Relaxed point defects in AlIn3O6 (Ia-3)

Each is one defect in a periodic cell, named by the atoms that it adds and removes. Nearby atoms may have rearranged, and its site needn't be the most stable one. Unless it was free, the lattice is the bulk crystal's, which may come from another functional.

Al in place of one O atom (Al9In24O47, charge +5), loosely relaxed in r2SCAN:
80
Lattice="0 0 -9.8441 0 9.8441 0 9.8441 0 0" pbc="T T T"
In 9.81 7.384 -9.515
O 8.53 1.662 -8.665
O 1.612 6.111 -8.671
O 6.109 6.633 -8.696
O 3.666 8.16 -8.74
O 8.185 8.66 -8.671
O 1.168 3.278 -8.604
O 6.499 3.674 -8.541
O 5.561 1.19 -8.385
O 8.594 6.111 -8.213
O 1.212 8.696 -8.244
O 3.764 3.447 -8.118
In 5.252 5.16 -7.486
Al 2.366 7.35 -7.388
Al 7.432 7.393 -7.384
In 4.58 9.466 -7.449
In 9.476 9.827 -7.387
Al 4.912 2.407 -7.273
Al 7.672 2.579 -7.342
In 0.305 5.016 -7.339
Al 2.171 2.612 -7.215
O 1.184 1.204 -6.56
O 3.662 6.092 -6.618
O 6.181 8.608 -6.571
O 8.627 3.818 -6.485
O 3.701 1.583 -6.328
O 8.199 1.24 -6.143
O 6.001 3.126 -6.133
O 6.553 6.083 -6.118
O 1.166 6.59 -6.133
O 8.679 8.199 -6.149
O 3.247 8.587 -6.124
O 1.533 3.763 -6.015
In 9.805 2.436 -5.171
In 4.928 7.334 -5.245
In 2.431 0.285 -4.929
In 7.345 4.595 -4.859
In 2.42 5.292 -4.894
In 7.415 9.469 -4.927
In 9.82 7.368 -4.556
In 4.923 2.423 -4.368
O 6.588 1.18 -3.785
O 3.263 3.675 -3.758
O 1.632 8.598 -3.761
O 1.19 1.597 -3.686
O 8.635 3.276 -3.689
O 8.192 6.127 -3.739
O 3.71 6.558 -3.741
O 6.12 8.151 -3.748
O 3.69 1.112 -3.313
O 6.131 3.735 -3.251
O 1.189 6.067 -3.281
O 8.624 8.66 -3.286
Al 2.417 2.432 -2.48
Al 7.456 2.417 -2.507
In 4.535 4.971 -2.528
Al 2.415 7.341 -2.509
Al 7.401 7.366 -2.495
In 5.28 9.743 -2.545
In 0.363 9.798 -2.475
In 9.464 4.921 -2.448
O 8.706 1.17 -1.659
O 1.165 3.678 -1.661
O 6.124 6.056 -1.67
O 3.694 8.614 -1.718
O 6.207 1.55 -1.34
O 1.134 8.128 -1.268
O 3.679 3.309 -1.228
O 3.245 6.106 -1.204
O 8.655 6.568 -1.228
O 6.56 8.594 -1.227
O 1.727 1.194 -1.064
O 8.147 3.685 -1.132
In 4.918 7.353 -0.47
In 9.825 2.444 -0.348
In 7.439 0.277 -0.114
In 5.205 2.718 -0.088
In 2.344 4.583 -0.078
In 2.409 9.333 -0.133
In 7.403 5.321 -0.036

Al in place of one O atom (Al9In24O47, charge +4, atomic moments summing to 0.6 μB), loosely relaxed in r2SCAN:
80
Lattice="0 0 -9.8441 0 9.8441 0 9.8441 0 0" pbc="T T T"
In 5.149 2.613 -9.808
In 0.011 7.366 -9.525
O 8.596 1.606 -8.725
O 1.598 6.058 -8.661
O 6.139 6.65 -8.712
O 3.66 7.978 -8.72
O 8.203 8.644 -8.697
O 1.17 3.254 -8.611
O 6.515 3.754 -8.588
O 8.608 6.12 -8.221
O 1.221 8.658 -8.23
O 3.762 3.414 -8.11
O 5.895 1.382 -8.04
In 4.56 9.511 -7.599
Al 7.595 2.458 -7.473
In 5.275 5.187 -7.486
Al 2.379 7.317 -7.394
Al 7.42 7.405 -7.402
In 9.484 9.796 -7.401
In 0.263 4.975 -7.342
Al 2.146 2.584 -7.213
Al 4.865 2.464 -7.116
O 1.154 1.185 -6.567
O 8.544 3.735 -6.561
O 3.654 6.058 -6.599
O 6.137 8.637 -6.628
O 8.163 1.212 -6.174
O 3.642 1.628 -6.246
O 8.66 8.201 -6.157
O 3.263 8.611 -6.169
O 6.575 6.141 -6.128
O 1.154 6.566 -6.136
O 5.818 3.367 -6.014
O 1.494 3.75 -6.015
In 4.903 7.373 -5.283
In 9.751 2.41 -5.206
In 7.381 9.474 -4.954
In 2.435 0.28 -4.943
In 7.327 4.597 -4.894
In 2.417 5.282 -4.892
In 9.819 7.372 -4.572
In 4.897 2.453 -4.291
O 6.576 1.195 -3.769
O 8.189 6.122 -3.759
O 6.114 8.165 -3.771
O 1.646 8.59 -3.77
O 1.179 1.598 -3.72
O 8.621 3.289 -3.715
O 3.232 3.686 -3.717
O 3.72 6.557 -3.747
O 3.674 1.107 -3.285
O 1.188 6.083 -3.279
O 8.629 8.664 -3.302
O 6.143 3.74 -3.197
Al 2.4 2.429 -2.476
Al 7.448 2.441 -2.495
In 9.468 4.922 -2.467
In 4.538 4.968 -2.505
Al 2.429 7.35 -2.496
Al 7.402 7.362 -2.516
In 5.279 9.747 -2.532
In 0.389 9.79 -2.482
O 8.709 1.181 -1.715
O 1.178 3.695 -1.67
O 6.14 6.069 -1.687
O 3.713 8.606 -1.711
O 6.207 1.538 -1.277
O 6.574 8.583 -1.252
O 3.704 3.287 -1.203
O 3.243 6.092 -1.211
O 8.674 6.574 -1.242
O 1.19 8.172 -1.235
O 1.699 1.195 -1.117
O 8.18 3.687 -1.147
In 4.922 7.338 -0.472
In 0.004 2.441 -0.381
In 7.52 0.237 -0.183
In 2.364 4.563 -0.068
In 2.493 9.408 -0.066
In 7.414 5.318 -0.046

In in place of one O atom (Al8In25O47, charge +1), loosely relaxed in r2SCAN:
80
Lattice="0 0 -9.8441 0 9.8441 0 9.8441 0 0" pbc="T T T"
In 2.516 9.483 -9.749
In 9.821 7.418 -9.485
In 4.906 2.467 -9.419
O 1.049 3.354 -8.658
O 1.542 6.114 -8.656
O 6.06 6.662 -8.66
O 3.55 7.897 -8.74
O 8.62 1.681 -8.624
O 6.534 3.815 -8.63
O 8.162 8.676 -8.612
In 5.518 8.923 -8.548
O 3.215 1.28 -8.404
O 3.626 3.773 -8.151
O 8.598 6.139 -8.174
O 1.156 8.7 -8.163
O 6.077 1.402 -7.926
Al 2.215 2.607 -7.507
In 9.487 0.065 -7.355
In 5.234 4.991 -7.373
Al 2.407 7.387 -7.38
Al 7.385 2.57 -7.318
In 0.291 4.986 -7.341
Al 7.509 7.338 -7.272
In 4.472 0.785 -6.662
O 1.287 1.262 -6.496
O 8.615 3.783 -6.514
O 3.688 6.148 -6.542
O 6.098 8.751 -6.537
O 8.245 1.251 -6.051
O 6.052 3.392 -6.066
O 1.617 3.749 -6.11
O 6.573 6.196 -6.107
O 1.167 6.592 -6.117
O 8.663 8.229 -6.097
O 3.258 8.727 -6.147
In 4.874 7.458 -5.28
In 0.003 2.497 -5.201
In 7.342 4.616 -4.88
In 2.464 5.289 -4.921
In 7.408 9.537 -4.862
In 2.443 0.331 -4.795
In 9.837 7.388 -4.553
In 4.932 2.425 -4.482
O 6.107 8.219 -3.751
O 6.607 1.224 -3.655
O 8.648 3.321 -3.688
O 3.247 3.675 -3.746
O 8.196 6.152 -3.736
O 3.732 6.566 -3.727
O 1.625 8.61 -3.719
O 1.17 1.629 -3.644
O 6.118 3.731 -3.251
O 1.187 6.093 -3.292
O 8.667 8.673 -3.275
O 3.688 1.184 -3.16
In 4.525 4.865 -2.493
Al 2.412 7.37 -2.486
Al 7.406 7.391 -2.504
Al 2.45 2.445 -2.39
Al 7.383 2.505 -2.442
In 9.482 4.938 -2.441
In 0.375 9.816 -2.388
In 5.295 9.842 -2.402
O 8.663 1.218 -1.669
O 6.119 6.057 -1.707
O 3.675 8.632 -1.719
O 1.196 3.722 -1.647
O 3.178 6.066 -1.282
O 6.673 8.608 -1.292
O 6.123 1.709 -1.155
O 8.183 3.739 -1.166
O 8.653 6.571 -1.2
O 1.186 8.199 -1.181
O 1.66 1.197 -1.076
O 3.716 3.273 -1.149
In 4.799 7.244 -0.599
In 9.809 2.486 -0.371
In 7.458 0.407 -0.104
In 2.407 4.598 -0.001
In 7.354 5.32 -0.006

In in place of one O atom (Al8In25O47, charge +3), loosely relaxed in r2SCAN:
80
Lattice="0 0 -9.8441 0 9.8441 0 9.8441 0 0" pbc="T T T"
In 4.925 2.485 -9.591
In 9.818 7.398 -9.503
O 1.05 3.366 -8.729
O 1.602 6.103 -8.66
O 6.09 6.629 -8.65
O 3.626 8.017 -8.742
O 8.62 1.646 -8.637
O 6.515 3.721 -8.632
O 8.182 8.655 -8.645
O 3.281 1.152 -8.54
O 8.597 6.122 -8.2
O 1.189 8.654 -8.196
O 5.997 1.225 -8.069
O 3.698 3.582 -8.03
In 4.688 9.356 -7.655
Al 2.066 2.531 -7.56
Al 7.48 2.496 -7.384
In 5.288 5.042 -7.422
Al 2.392 7.332 -7.39
Al 7.432 7.37 -7.362
In 9.482 9.818 -7.36
In 0.282 4.997 -7.344
In 4.489 2.037 -6.678
O 1.257 1.201 -6.582
O 3.704 6.113 -6.578
O 6.203 8.595 -6.552
O 8.617 3.747 -6.546
O 3.323 8.664 -6.161
O 8.217 1.212 -6.098
O 6.077 3.285 -6.074
O 1.591 3.71 -6.147
O 6.581 6.108 -6.097
O 1.182 6.57 -6.122
O 8.686 8.195 -6.114
In 9.832 2.455 -5.233
In 4.942 7.359 -5.239
In 2.516 0.322 -4.911
In 7.396 4.591 -4.884
In 2.452 5.264 -4.928
In 7.414 9.491 -4.893
In 0.007 7.385 -4.549
In 5 2.47 -4.155
O 1.669 8.632 -3.76
O 6.632 1.201 -3.652
O 1.213 1.619 -3.734
O 8.665 3.282 -3.697
O 3.27 3.709 -3.71
O 8.2 6.146 -3.733
O 3.728 6.57 -3.727
O 6.122 8.2 -3.712
O 1.211 6.097 -3.287
O 8.648 8.663 -3.263
O 3.691 1.143 -3.198
O 6.194 3.794 -3.147
In 9.478 4.947 -2.46
In 4.541 4.981 -2.461
Al 2.438 7.386 -2.483
Al 7.41 7.38 -2.463
In 0.373 9.829 -2.472
Al 2.405 2.458 -2.443
Al 7.454 2.463 -2.418
In 5.297 9.778 -2.44
O 8.651 1.168 -1.655
O 1.18 3.724 -1.689
O 6.137 6.101 -1.664
O 3.703 8.657 -1.642
O 6.122 1.609 -1.177
O 3.697 3.317 -1.18
O 8.193 3.714 -1.16
O 3.239 6.141 -1.213
O 8.655 6.565 -1.203
O 1.166 8.189 -1.228
O 6.582 8.616 -1.169
O 1.638 1.219 -1.147
In 9.792 2.457 -0.408
In 4.921 7.341 -0.444
In 2.361 4.622 -0.088
In 7.432 0.329 -0.035
In 7.372 5.288 -0.007
In 2.415 9.467 -0.02

In in place of one O atom (Al8In25O47, charge +5), loosely relaxed in r2SCAN:
80
Lattice="0 0 -9.8441 0 9.8441 0 9.8441 0 0" pbc="T T T"
In 7.368 5.291 -9.837
In 4.992 2.567 -9.684
In 9.808 7.4 -9.502
O 3.608 8.022 -8.754
O 8.653 1.619 -8.657
O 1.009 3.4 -8.732
O 1.577 6.102 -8.671
O 6.499 3.702 -8.554
O 6.077 6.666 -8.639
O 8.197 8.647 -8.635
O 3.258 1.197 -8.369
O 8.58 6.11 -8.193
O 1.21 8.666 -8.179
O 6.021 1.163 -8.135
O 3.67 3.649 -8.052
In 4.845 9.225 -7.729
Al 1.997 2.583 -7.549
Al 7.562 2.454 -7.426
In 5.23 5.108 -7.443
Al 2.359 7.315 -7.437
In 0.253 5.014 -7.321
Al 7.468 7.356 -7.34
In 9.495 9.802 -7.348
In 4.542 2.057 -6.948
O 3.684 6.218 -6.581
O 1.273 1.227 -6.54
O 8.55 3.742 -6.525
O 6.278 8.567 -6.51
O 8.224 1.207 -6.113
O 1.569 3.73 -6.136
O 6.544 6.052 -6.084
O 1.185 6.592 -6.126
O 8.719 8.181 -6.103
O 3.495 8.864 -6.122
O 5.88 3.17 -5.972
In 9.814 2.459 -5.203
In 4.955 7.385 -5.205
In 2.405 0.26 -4.888
In 7.379 4.593 -4.85
In 2.443 5.292 -4.928
In 7.458 9.481 -4.867
In 9.838 7.356 -4.528
In 5.021 2.491 -4.107
O 3.272 3.686 -3.758
O 6.64 1.199 -3.672
O 1.19 1.602 -3.704
O 8.655 3.285 -3.686
O 8.193 6.141 -3.723
O 3.721 6.578 -3.725
O 6.146 8.186 -3.697
O 1.642 8.591 -3.739
O 3.707 1.099 -3.364
O 1.212 6.076 -3.275
O 8.653 8.653 -3.238
O 6.207 3.812 -3.125
Al 2.38 2.47 -2.469
In 4.538 4.999 -2.487
Al 2.423 7.377 -2.468
In 5.304 9.756 -2.471
Al 7.469 2.464 -2.416
In 9.465 4.949 -2.446
Al 7.416 7.371 -2.45
In 0.374 9.804 -2.436
O 8.667 1.169 -1.665
O 1.174 3.715 -1.707
O 6.135 6.083 -1.647
O 3.697 8.686 -1.639
O 6.138 1.593 -1.21
O 3.687 3.319 -1.217
O 3.236 6.144 -1.218
O 8.652 6.558 -1.192
O 1.172 8.19 -1.204
O 6.577 8.606 -1.168
O 1.691 1.225 -1.126
O 8.179 3.707 -1.132
In 4.914 7.34 -0.475
In 9.8 2.458 -0.421
In 7.473 0.296 -0.074
In 2.324 4.635 -0.117
In 2.415 9.471 0

In in place of one O atom (Al8In25O47, charge -1), loosely relaxed in r2SCAN:
80
Lattice="0 0 -9.8441 0 9.8441 0 9.8441 0 0" pbc="T T T"
In 7.375 0.344 -9.826
In 4.922 2.521 -9.546
In 9.837 7.407 -9.532
O 3.198 1.261 -8.749
O 1.116 3.357 -8.706
O 6.664 3.724 -8.687
O 1.603 6.158 -8.691
O 6.161 6.63 -8.673
O 3.736 8.203 -8.688
O 8.225 8.646 -8.665
O 8.703 1.617 -8.614
O 3.873 4.084 -8.578
O 1.218 8.669 -8.25
O 6.12 1.185 -8.244
O 8.63 6.127 -8.229
Al 2.139 2.407 -7.592
In 5.348 5.019 -7.47
Al 7.491 2.458 -7.433
In 0.324 4.983 -7.379
Al 2.439 7.369 -7.416
Al 7.417 7.39 -7.401
In 4.528 9.784 -7.409
In 9.534 9.79 -7.358
O 1.279 1.157 -6.585
O 8.7 3.721 -6.572
O 3.718 6.115 -6.631
O 6.157 8.616 -6.618
In 4.288 2.561 -6.343
O 6.327 3.135 -6.197
O 1.58 3.709 -6.171
O 3.202 8.562 -6.168
O 8.29 1.154 -6.095
O 6.594 6.094 -6.115
O 1.192 6.557 -6.145
O 8.669 8.162 -6.137
In 0.043 2.432 -5.26
In 4.909 7.385 -5.325
In 2.512 5.227 -4.991
In 7.359 4.491 -4.92
In 7.363 9.488 -4.947
In 2.72 0.349 -4.828
In 0.024 7.379 -4.581
In 4.88 2.4 -3.909
O 8.186 6.097 -3.77
O 3.737 6.57 -3.771
O 1.683 8.649 -3.76
O 1.239 1.609 -3.731
O 8.686 3.242 -3.711
O 6.125 8.159 -3.739
O 6.683 1.15 -3.609
O 3.06 3.777 -3.571
O 1.208 6.111 -3.314
O 8.649 8.637 -3.301
O 6.214 3.781 -3.116
O 3.632 1.148 -2.785
In 0.356 0.001 -2.504
In 9.49 4.926 -2.508
In 4.518 4.984 -2.472
Al 2.452 7.388 -2.516
Al 7.402 7.36 -2.497
Al 7.458 2.432 -2.407
Al 2.371 2.48 -2.352
In 5.331 9.754 -2.422
O 6.118 6.117 -1.665
O 3.734 8.599 -1.678
O 8.635 1.152 -1.63
O 1.139 3.751 -1.614
O 3.718 3.307 -1.25
O 1.176 8.203 -1.254
O 6.129 1.655 -1.192
O 8.218 3.716 -1.194
O 3.226 6.184 -1.246
O 8.666 6.565 -1.245
O 6.614 8.601 -1.176
O 1.522 1.224 -1.136
In 9.783 2.467 -0.362
In 4.915 7.359 -0.369
In 2.417 4.652 -0.093
In 2.474 9.49 -0.086
In 7.394 5.288 -0.043

In in place of one O atom (Al8In25O47, charge +2, atomic moments summing to 0.8 μB), loosely relaxed in r2SCAN:
80
Lattice="0 0 -9.8441 0 9.8441 0 9.8441 0 0" pbc="T T T"
In 7.344 5.305 -9.839
In 2.49 9.516 -9.761
In 9.83 7.408 -9.485
In 4.893 2.475 -9.447
O 1.059 3.368 -8.667
O 3.666 8.051 -8.71
O 8.642 1.679 -8.638
O 6.531 3.765 -8.629
O 1.608 6.152 -8.649
O 6.056 6.642 -8.645
O 8.089 8.686 -8.585
In 5.718 8.85 -8.516
O 3.23 1.272 -8.434
O 3.635 3.766 -8.165
O 8.622 6.133 -8.17
O 1.157 8.699 -8.176
O 6.075 1.249 -8.051
Al 2.226 2.603 -7.519
In 5.229 4.96 -7.358
Al 2.435 7.414 -7.362
In 9.489 0.055 -7.35
Al 7.398 2.532 -7.344
In 0.329 4.992 -7.339
Al 7.56 7.272 -7.203
In 4.452 0.731 -6.693
O 1.29 1.258 -6.52
O 8.626 3.774 -6.54
O 3.705 6.161 -6.548
O 6.087 8.75 -6.477
O 8.228 1.237 -6.074
O 6.062 3.326 -6.108
O 1.638 3.746 -6.121
O 6.574 6.17 -6.089
O 1.17 6.603 -6.109
O 8.672 8.224 -6.073
O 3.247 8.723 -6.133
In 0.005 2.503 -5.225
In 4.875 7.452 -5.248
In 7.351 4.586 -4.894
In 2.455 5.298 -4.92
In 2.428 0.334 -4.801
In 7.411 9.538 -4.834
In 4.921 2.416 -4.513
In 9.826 7.382 -4.524
O 3.248 3.681 -3.764
O 6.59 1.225 -3.66
O 1.163 1.64 -3.664
O 8.646 3.318 -3.703
O 8.171 6.148 -3.724
O 3.721 6.578 -3.716
O 6.101 8.222 -3.685
O 1.61 8.619 -3.714
O 6.108 3.734 -3.278
O 1.179 6.1 -3.282
O 3.676 1.188 -3.184
O 8.637 8.672 -3.221
Al 7.374 2.52 -2.471
In 4.523 4.871 -2.507
Al 2.395 7.381 -2.483
Al 7.377 7.381 -2.467
In 5.266 0.011 -2.405
Al 2.443 2.464 -2.415
In 9.467 4.947 -2.447
In 0.376 9.832 -2.4
O 8.672 1.254 -1.71
O 1.194 3.743 -1.662
O 6.097 6.072 -1.683
O 3.661 8.654 -1.688
O 3.153 6.074 -1.285
O 6.111 1.699 -1.165
O 3.714 3.285 -1.17
O 8.167 3.746 -1.174
O 8.623 6.587 -1.177
O 1.176 8.215 -1.174
O 1.651 1.22 -1.093
O 6.572 8.639 -1.143
In 4.741 7.224 -0.576
In 9.821 2.516 -0.39
In 7.519 0.468 -0.154
In 2.408 4.598 -0.01

In in place of one O atom (Al8In25O47, charge +4, atomic moments summing to 0.8 μB), loosely relaxed in r2SCAN:
80
Lattice="0 0 -9.8441 0 9.8441 0 9.8441 0 0" pbc="T T T"
In 7.367 5.289 -9.843
In 4.943 2.51 -9.625
In 9.813 7.399 -9.499
O 3.614 8.01 -8.754
O 1.033 3.387 -8.733
O 1.593 6.105 -8.66
O 8.633 1.638 -8.643
O 6.499 3.716 -8.6
O 6.082 6.648 -8.645
O 8.187 8.655 -8.638
O 3.302 1.164 -8.476
O 8.587 6.12 -8.196
O 1.198 8.664 -8.188
O 6.014 1.206 -8.081
O 3.682 3.597 -8.018
In 4.759 9.293 -7.697
Al 2.038 2.571 -7.553
Al 7.509 2.477 -7.397
In 5.262 5.07 -7.431
Al 2.381 7.334 -7.4
Al 7.446 7.366 -7.352
In 9.49 9.815 -7.353
In 0.267 5.011 -7.332
In 4.511 2.032 -6.785
O 1.285 1.216 -6.567
O 3.695 6.152 -6.576
O 8.585 3.748 -6.536
O 6.231 8.587 -6.53
O 3.377 8.729 -6.159
O 8.229 1.209 -6.1
O 1.574 3.725 -6.139
O 6.566 6.085 -6.091
O 1.184 6.585 -6.12
O 8.699 8.189 -6.108
O 6.016 3.239 -6.034
In 9.826 2.459 -5.22
In 4.948 7.367 -5.223
In 2.458 0.279 -4.902
In 7.392 4.596 -4.868
In 2.447 5.279 -4.926
In 7.438 9.486 -4.879
In 9.841 7.372 -4.537
In 5.017 2.482 -4.161
O 6.635 1.201 -3.663
O 1.203 1.606 -3.725
O 8.661 3.284 -3.691
O 3.278 3.695 -3.741
O 8.196 6.146 -3.725
O 3.724 6.574 -3.725
O 6.132 8.195 -3.707
O 1.654 8.61 -3.748
O 3.701 1.122 -3.296
O 1.209 6.086 -3.279
O 8.649 8.659 -3.247
O 6.198 3.8 -3.141
Al 2.395 2.461 -2.463
In 4.54 4.985 -2.473
Al 2.431 7.382 -2.476
Al 7.412 7.377 -2.454
In 0.373 9.817 -2.454
In 5.301 9.77 -2.456
Al 7.459 2.466 -2.417
In 9.47 4.948 -2.45
O 8.657 1.169 -1.659
O 1.177 3.717 -1.703
O 6.137 6.092 -1.659
O 3.7 8.674 -1.643
O 6.124 1.6 -1.188
O 3.691 3.319 -1.196
O 3.237 6.142 -1.219
O 8.652 6.562 -1.194
O 1.168 8.19 -1.214
O 6.579 8.613 -1.168
O 1.666 1.222 -1.142
O 8.185 3.712 -1.146
In 4.918 7.339 -0.462
In 9.796 2.458 -0.414
In 7.45 0.316 -0.052
In 2.337 4.634 -0.108
In 2.417 9.47 -0.009
